Relaxed surfaces of HfMg2Sc2 (R-3m)

Miller indices refer to the conventional cell with roughly a = 3.2 Å, c = 39.2 Å. A slab's termination, or an adsorbate's site, needn't be the most stable one. Unless it was free, the lattice is the bulk crystal's, which may come from another functional.

A (0001) slab (1 Hf, 2 Mg and 2 Sc atoms, net moment 0.5 μB), relaxed in r2SCAN:
5
Lattice="3.2256 0 0 -1.6128 2.7934 0 0 0 25.4295" pbc="T T F"
Mg 0 0 7.486
Sc 1.613 0.931 10.186
Hf 0 0 12.715
Sc 0 1.862 15.244
Mg 0 0 17.943

A (10-17) slab (5 Hf, 10 Mg and 10 Sc atoms, net moment 5.4 μB), relaxed in r2SCAN:
25
Lattice="3.2256 0 0 -1.6128 14.5998 0 0 0 25.5858" pbc="T T F"
Sc 1.613 11.021 7.528
Mg 1.613 2.452 7.705
Sc 1.613 5.682 8.041
Hf 0 8.424 7.986
Mg 1.613 14.305 8.061
Sc 0 12.274 9.957
Mg 0 3.733 10.118
Hf 1.613 9.581 10.277
Mg 1.613 0.95 10.51
Sc 0 6.908 10.57
Sc 1.613 13.523 12.467
Mg 1.613 4.926 12.621
Hf 0 10.858 12.793
Mg 0 2.191 12.965
Sc 1.613 8.193 13.119
Sc 1.613 0.209 15.016
Mg 0 6.167 15.076
Hf 1.613 12.136 15.309
Mg 1.613 3.384 15.468
Sc 0 9.443 15.629
Sc 0 1.435 17.545
Mg 1.613 7.412 17.525
Hf 0 13.292 17.6
Mg 0 4.665 17.881
Sc 1.613 10.696 18.058

A (01-18) slab (5 Hf, 10 Mg and 10 Sc atoms, net moment 5.4 μB), relaxed in r2SCAN:
25
Lattice="3.2256 0 0 0 15.0386 0 0 0 25.4415" pbc="T T F"
Sc 0 9.811 7.538
Mg 1.613 0.803 7.846
Hf 0 6.768 8.104
Mg 1.613 12.591 8.085
Sc 0 3.676 8.184
Sc 1.613 8.496 9.944
Hf 1.613 5.36 10.245
Mg 0 14.451 10.173
Mg 0 11.256 10.48
Sc 1.613 2.276 10.624
Sc 0 7.077 12.372
Mg 1.613 13.09 12.551
Hf 0 3.969 12.721
Mg 1.613 9.887 12.89
Sc 0 0.861 13.07
Sc 1.613 5.663 14.817
Mg 0 11.721 14.962
Hf 1.613 2.578 15.197
Mg 0 8.526 15.268
Sc 1.613 14.481 15.498
Hf 0 1.171 17.337
Sc 0 4.262 17.257
Mg 1.613 10.386 17.356
Mg 1.613 7.135 17.595
Sc 0 13.166 17.904

A (10-11) slab (4 Hf, 8 Mg and 8 Sc atoms, net moment 5.6 μB), relaxed in r2SCAN:
20
Lattice="3.2256 0 0 -1.6128 13.0972 0 0 0 24.8578" pbc="T T F"
Sc 0 10.561 7.541
Mg 0 5.306 8.059
Hf 1.613 13.082 8.42
Mg 1.613 7.97 8.643
Sc 1.613 2.629 8.977
Sc 1.613 10.717 10.264
Mg 1.613 5.412 10.739
Hf 1.613 0.191 10.958
Mg 0 8.09 11.396
Sc 0 2.791 11.76
Sc 0 10.902 13.098
Mg 0 5.604 13.461
Hf 0 0.405 13.9
Mg 1.613 8.281 14.119
Sc 1.613 2.976 14.593
Sc 1.613 11.064 15.881
Mg 1.613 5.724 16.215
Hf 1.613 0.611 16.438
Mg 0 8.387 16.799
Sc 0 3.132 17.316

A (1 0 -1 25) slab (8 Hf, 16 Mg and 16 Sc atoms, net moment 3.2 μB), relaxed in r2SCAN:
40
Lattice="3.2256 0 0 -1.6128 26.6939 0 0 0 30.9307" pbc="T T F"
Mg 0 2.62 7.808
Mg 1.613 5.006 8.982
Sc 1.613 26.292 9.021
Mg 0 7.402 10.271
Sc 1.613 1.953 10.41
Hf 0 24.338 10.781
Mg 1.613 9.866 11.527
Sc 0 4.395 11.756
Hf 1.613 26.511 12.117
Sc 1.613 22.012 12.254
Mg 0 12.352 12.886
Sc 1.613 6.877 13.049
Hf 1.613 2.396 13.55
Mg 1.613 19.078 13.786
Sc 0 24.407 13.762
Sc 0 9.426 14.325
Mg 1.613 14.954 14.35
Hf 0 4.779 14.831
Mg 0 21.522 15.058
Sc 0 0.219 15.253
Sc 1.613 11.961 15.678
Mg 0 17.352 15.872
Hf 1.613 7.401 16.099
Sc 1.613 2.754 16.605
Mg 1.613 23.92 16.581
Mg 1.613 19.796 17.144
Sc 0 14.467 17.169
Hf 0 9.784 17.38
Sc 0 5.303 17.882
Mg 0 26.523 18.045
Sc 1.613 16.862 18.677
Hf 1.613 12.363 18.814
Sc 1.613 7.785 19.175
Mg 0 2.314 19.404
Hf 0 14.536 20.149
Sc 0 10.228 20.521
Mg 1.613 4.779 20.66
Mg 0 7.174 21.949
Sc 1.613 12.582 21.91
Mg 1.613 9.56 23.123

A (11-20) slab (7 Hf, 14 Mg and 14 Sc atoms, net moment 3 μB), relaxed in r2SCAN:
35
Lattice="5.5869 0 0 1.8623 13.0641 0 0 0 24.6767" pbc="T T F"
Sc 2.208 2.376 7.421
Sc 5.241 10.688 7.421
Mg 5.649 5.136 7.581
Mg 1.8 7.928 7.581
Hf 0 0 7.702
Sc 4.823 2.509 9.102
Mg 2.829 5.174 9.059
Mg 4.62 7.89 9.059
Sc 2.626 10.555 9.102
Hf 2.793 0 9.229
Hf 0 0 10.707
Sc 1.966 2.553 10.659
Mg 5.599 5.235 10.742
Mg 1.85 7.829 10.742
Sc 5.483 10.512 10.659
Hf 2.793 0 12.338
Sc 4.753 2.531 12.338
Mg 2.812 5.208 12.338
Mg 4.637 7.856 12.338
Sc 2.696 10.534 12.338
Mg 5.599 5.235 13.935
Mg 1.85 7.829 13.935
Hf 0 0 13.97
Sc 1.966 2.553 14.018
Sc 5.483 10.512 14.018
Hf 2.793 0 15.448
Sc 4.823 2.509 15.575
Mg 2.829 5.174 15.618
Mg 4.62 7.89 15.618
Sc 2.626 10.555 15.575
Hf 0 0 16.974
Mg 5.649 5.136 17.096
Mg 1.8 7.928 17.096
Sc 2.208 2.376 17.256
Sc 5.241 10.688 17.256

A (2 0 -2 11) slab (8 Hf, 16 Mg and 16 Sc atoms, net moment 9.4 μB), relaxed in r2SCAN with the first 15 atoms held:
40
Lattice="3.2256 0 0 -1.6128 28.0641 0 0 0 24.8545" pbc="T T F"
Sc 0 13.154 10.744
Hf 1.613 10.464 10.798
Sc 0 7.774 10.853
Mg 1.613 19.131 11.401
Mg 0 16.338 11.496
Sc 1.613 27.695 12.044
Hf 0 25.005 12.099
Sc 1.613 22.316 12.153
Mg 1.613 5.609 12.701
Mg 0 2.816 12.796
Sc 1.613 14.173 13.345
Hf 0 11.483 13.399
Sc 1.613 8.793 13.453
Mg 0 20.15 14.002
Mg 1.613 17.358 14.096
Mg 1.613 3.648 7.566
Mg 0 0.944 7.76
Sc 1.613 6.793 8.215
Sc 1.613 12.139 8.198
Hf 0 9.518 8.42
Mg 0 18.111 8.872
Mg 1.613 15.334 8.967
Sc 0 26.703 9.434
Sc 0 21.296 9.544
Hf 1.613 24.031 9.728
Mg 0 4.635 10.1
Mg 1.613 1.826 10.289
Sc 1.613 0.698 14.696
Sc 0 23.356 14.83
Hf 1.613 26.094 14.806
Mg 0 6.619 15.227
Mg 1.613 3.832 15.409
Hf 1.613 12.447 15.777
Sc 0 9.824 16
Sc 0 15.197 15.959
Mg 0 18.38 16.631
Mg 1.613 21.162 16.558
Sc 0 1.66 17.248
Hf 0 27.043 17.161
Sc 1.613 24.386 17.358

A (0 2 -2 13) slab (9 Hf, 18 Mg and 18 Sc atoms, net moment 7.1 μB), relaxed in r2SCAN:
45
Lattice="3.2256 0 0 1.6128 28.796 0 0 0 26.3959" pbc="T T F"
Sc 3.226 25.96 7.558
Mg 1.613 28.709 7.945
Hf 3.226 22.982 8.37
Mg 1.613 17.032 8.593
Sc 3.226 19.915 8.698
Sc 3.226 10.986 8.845
Mg 1.613 13.804 9.128
Hf 3.226 8.028 9.644
Mg 1.613 2.043 9.758
Sc 3.226 4.949 9.921
Sc 1.613 24.858 10.066
Mg 3.226 27.638 10.396
Hf 1.613 21.762 10.619
Mg 3.226 15.836 11.027
Sc 1.613 18.72 11.242
Sc 1.613 9.875 11.372
Mg 3.226 12.682 11.627
Hf 1.613 6.777 11.844
Mg 3.226 0.86 12.258
Sc 1.613 3.74 12.461
Sc 3.226 23.64 12.601
Mg 1.613 26.473 12.89
Hf 3.226 20.576 13.198
Mg 1.613 14.679 13.506
Sc 3.226 17.512 13.795
Sc 3.226 8.616 13.934
Mg 1.613 11.497 14.138
Hf 3.226 5.579 14.552
Mg 3.226 28.47 14.769
Sc 3.226 2.482 15.024
Sc 1.613 22.432 15.154
Mg 3.226 25.316 15.369
Hf 1.613 19.39 15.777
Mg 3.226 13.514 16
Sc 1.613 16.295 16.329
Sc 1.613 7.407 16.474
Mg 3.226 10.313 16.638
Hf 1.613 4.328 16.751
Mg 1.613 27.348 17.268
Sc 1.613 1.37 17.55
Sc 3.226 21.237 17.698
Mg 1.613 24.12 17.803
Hf 3.226 18.17 18.026
Mg 1.613 12.443 18.45
Sc 3.226 15.192 18.837

A (1 0 -1 22) slab (7 Hf, 14 Mg and 14 Sc atoms, net moment 3.6 μB), relaxed in r2SCAN:
35
Lattice="3.2256 0 0 0 24.2964 0 0 0 29.8016" pbc="T T F"
Mg 0 2.879 7.777
Sc 0 24.088 8.845
Mg 1.613 5.216 9.062
Sc 1.613 2.082 10.339
Mg 0 7.54 10.497
Hf 1.613 22.063 10.519
Sc 0 4.452 11.803
Sc 0 19.675 11.897
Mg 1.613 9.919 11.957
Hf 0 24.18 11.953
Sc 1.613 6.871 13.251
Mg 0 16.666 13.254
Hf 1.613 2.341 13.477
Mg 0 12.366 13.508
Sc 1.613 21.996 13.506
Sc 0 9.302 14.709
Mg 1.613 19.031 14.673
Hf 0 4.711 14.901
Sc 0 0.119 15.093
Mg 1.613 14.686 15.128
Hf 1.613 7.08 16.324
Sc 1.613 11.722 16.296
Mg 0 21.352 16.293
Mg 0 17.052 16.548
Sc 1.613 2.55 16.551
Hf 0 9.538 17.848
Mg 1.613 23.799 17.845
Sc 0 14.042 17.904
Sc 0 4.969 17.998
Mg 0 1.881 19.304
Hf 1.613 11.654 19.283
Sc 1.613 7.339 19.462
Mg 1.613 4.205 20.74
Sc 0 9.63 20.957
Mg 0 6.542 22.025

A (0 1 -1 11) slab (5 Hf, 10 Mg and 10 Sc atoms, net moment 7.1 μB), relaxed in r2SCAN:
25
Lattice="3.2256 0 0 1.6128 16.6006 0 0 0 25.8317" pbc="T T F"
Mg 1.613 10.207 7.628
Sc 3.226 12.925 8.375
Sc 1.613 2.462 8.634
Hf 3.226 15.97 8.757
Mg 3.226 5.121 9.561
Mg 3.226 8.356 9.725
Sc 1.613 11.147 10.58
Hf 1.613 14.276 10.681
Sc 3.226 0.811 10.819
Mg 1.613 3.467 11.751
Mg 1.613 6.671 11.883
Sc 3.226 9.374 12.807
Hf 3.226 12.519 12.916
Sc 3.226 15.663 13.024
Mg 3.226 1.766 13.949
Mg 3.226 4.969 14.081
Sc 1.613 7.625 15.012
Hf 1.613 10.761 15.151
Sc 1.613 13.89 15.251
Mg 1.613 0.08 16.106
Mg 1.613 3.315 16.271
Hf 3.226 9.067 17.075
Sc 3.226 5.975 17.198
Sc 3.226 12.112 17.457
Mg 1.613 14.831 18.204

A (0 2 -2 13) slab (9 Hf, 18 Mg and 18 Sc atoms, net moment 5.4 μB), relaxed in r2SCAN with the first 17 atoms held:
45
Lattice="3.2256 0 0 1.6128 28.796 0 0 0 26.0633" pbc="T T F"
Hf 3.226 20.576 10.959
Mg 1.613 14.67 11.302
Sc 3.226 8.664 11.598
Sc 3.226 17.503 11.588
Mg 1.613 11.497 11.884
Hf 3.226 5.591 12.227
Mg 3.226 28.481 12.569
Sc 3.226 2.518 12.855
Sc 1.613 22.475 12.865
Mg 3.226 25.308 13.152
Hf 1.613 19.402 13.494
Mg 3.226 13.496 13.837
Sc 1.613 7.49 14.133
Sc 1.613 16.329 14.123
Mg 3.226 10.323 14.419
Hf 1.613 4.417 14.761
Mg 1.613 27.307 15.104
Mg 1.613 2.171 7.604
Sc 3.226 5.031 7.825
Sc 1.613 24.793 7.844
Mg 3.226 27.636 8.131
Hf 1.613 21.79 8.692
Mg 3.226 15.834 8.878
Sc 1.613 9.715 9.042
Sc 1.613 18.71 9.061
Mg 3.226 12.578 9.383
Hf 1.613 6.711 9.899
Mg 3.226 0.863 10.048
Sc 1.613 3.739 10.288
Sc 3.226 23.69 10.346
Mg 1.613 26.494 10.637
Sc 1.613 1.314 15.373
Sc 3.226 21.301 15.423
Mg 1.613 24.175 15.645
Hf 3.226 18.245 16.069
Mg 1.613 12.297 16.295
Sc 3.226 6.275 16.667
Sc 3.226 15.157 16.697
Mg 1.613 9.127 16.846
Hf 3.226 3.213 17.024
Mg 3.226 26.204 17.613
Sc 3.226 0.231 17.89
Sc 1.613 20.127 17.94
Mg 3.226 23.001 18.082
Hf 1.613 17.13 18.327

A (1 0 -1 10) slab (5 Hf, 10 Mg and 10 Sc atoms, net moment 5 μB), relaxed in r2SCAN:
25
Lattice="3.2256 0 0 0 16.0429 0 0 0 25.6029" pbc="T T F"
Sc 0 0.998 7.576
Mg 0 4.3 7.759
Hf 1.613 14.539 8.4
Sc 0 11.81 8.849
Mg 0 8.546 8.98
Sc 1.613 2.591 9.819
Mg 1.613 5.953 9.853
Hf 0 16.008 10.502
Mg 1.613 10.184 11.216
Sc 1.613 13.393 11.172
Sc 0 4.233 12.099
Mg 0 7.537 12.088
Hf 1.613 1.621 12.801
Mg 0 11.748 13.515
Sc 0 15.053 13.504
Sc 1.613 5.893 14.431
Mg 1.613 9.101 14.387
Hf 0 3.277 15.101
Mg 1.613 13.333 15.75
Sc 1.613 0.652 15.784
Mg 0 10.74 16.623
Sc 0 7.476 16.754
Hf 1.613 4.747 17.202
Mg 0 14.985 17.844
Sc 0 2.245 18.027
